Relaxed surfaces of Hf4TaN4 (I4/m)

Miller indices refer to the conventional cell with roughly a = 7.0 Å, c = 4.6 Å. A slab's termination, or an adsorbate's site, needn't be the most stable one. Unless it was free, the lattice is the bulk crystal's, which may come from another functional.

A (001) slab (16 Hf, 16 N and 4 Ta atoms), relaxed in RPBE:
36
Lattice="7.0937 0 0 0 7.0937 0 0 0 21.9218" pbc="T T F"
N 4.959 0.711 7.428
N 0.711 2.135 7.428
N 6.383 4.959 7.428
N 2.135 6.383 7.428
Hf 2.78 1.36 7.597
Hf 5.734 2.78 7.597
Hf 1.36 4.314 7.597
Hf 4.314 5.734 7.597
Ta 0 0 7.658
Hf 5 0.688 9.841
N 2.87 1.428 9.778
Hf 0.688 2.094 9.841
N 5.666 2.87 9.778
Ta 3.547 3.547 9.817
N 1.428 4.224 9.778
Hf 6.405 5 9.841
N 4.224 5.666 9.778
Hf 2.094 6.405 9.841
Ta 0 0 12.105
N 4.975 0.677 12.144
Hf 2.858 1.453 12.081
N 0.677 2.119 12.144
Hf 5.641 2.858 12.081
Hf 1.453 4.235 12.081
N 6.416 4.975 12.144
Hf 4.235 5.641 12.081
N 2.119 6.416 12.144
Hf 4.906 0.767 14.325
Hf 0.767 2.187 14.325
Ta 3.547 3.547 14.264
Hf 6.327 4.906 14.325
Hf 2.187 6.327 14.325
N 2.836 1.412 14.494
N 5.682 2.836 14.494
N 1.412 4.258 14.494
N 4.258 5.682 14.494

A (001) slab with H added as an adsorbate (1 H, 16 Hf, 16 N and 4 Ta atoms), relaxed in RPBE with the first 18 atoms held:
37
Lattice="7.0937 0 0 0 7.0937 0 0 0 21.9218" pbc="T T F"
N 4.959 0.711 6.178
N 0.711 2.135 6.178
N 6.383 4.959 6.178
N 2.135 6.383 6.178
Hf 2.78 1.36 6.347
Hf 5.734 2.78 6.347
Hf 1.36 4.314 6.347
Hf 4.314 5.734 6.347
Ta 0 0 6.408
N 2.87 1.428 8.528
N 5.666 2.87 8.528
N 1.428 4.224 8.528
N 4.224 5.666 8.528
Hf 5 0.688 8.591
Hf 0.688 2.094 8.591
Ta 3.547 3.547 8.567
Hf 6.405 5 8.591
Hf 2.094 6.405 8.591
Hf 2.853 1.446 10.818
Hf 5.634 2.865 10.823
Hf 1.459 4.236 10.814
Hf 4.237 5.631 10.833
N 4.969 0.672 10.883
N 0.671 2.13 10.88
N 6.417 4.971 10.909
N 2.128 6.407 10.909
Ta 0.004 7.083 10.879
Hf 4.87 0.777 13.04
Hf 0.772 2.19 13.026
Ta 3.567 3.545 13.01
Hf 6.386 4.939 13.115
Hf 2.142 6.304 13.109
N 2.818 1.41 13.243
N 1.451 4.197 13.169
N 5.689 2.836 13.253
N 4.261 5.69 13.251
H 0.41 6.268 14.343

A (001) slab with H added as an adsorbate (1 H, 16 Hf, 16 N and 4 Ta atoms), relaxed in RPBE with the first 18 atoms held:
37
Lattice="7.0937 0 0 0 7.0937 0 0 0 21.9218" pbc="T T F"
N 4.959 0.711 6.178
N 0.711 2.135 6.178
N 6.383 4.959 6.178
N 2.135 6.383 6.178
Hf 2.78 1.36 6.347
Hf 5.734 2.78 6.347
Hf 1.36 4.314 6.347
Hf 4.314 5.734 6.347
Ta 0 0 6.408
N 2.87 1.428 8.528
N 5.666 2.87 8.528
N 1.428 4.224 8.528
N 4.224 5.666 8.528
Hf 5 0.688 8.591
Hf 0.688 2.094 8.591
Ta 3.547 3.547 8.567
Hf 6.405 5 8.591
Hf 2.094 6.405 8.591
Hf 2.841 1.431 10.83
Hf 5.663 2.841 10.83
Hf 1.431 4.253 10.83
Hf 4.253 5.663 10.83
Ta 0 0 10.866
N 4.966 0.687 10.89
N 0.688 2.128 10.891
N 6.406 4.966 10.89
N 2.128 6.406 10.89
Hf 4.899 0.777 13.077
Hf 0.778 2.195 13.077
Ta 3.547 3.547 13.122
Hf 6.317 4.899 13.077
Hf 2.196 6.317 13.077
N 2.828 1.387 13.226
N 5.707 2.828 13.227
N 1.388 4.266 13.226
N 4.266 5.707 13.227
H 3.547 3.546 14.952
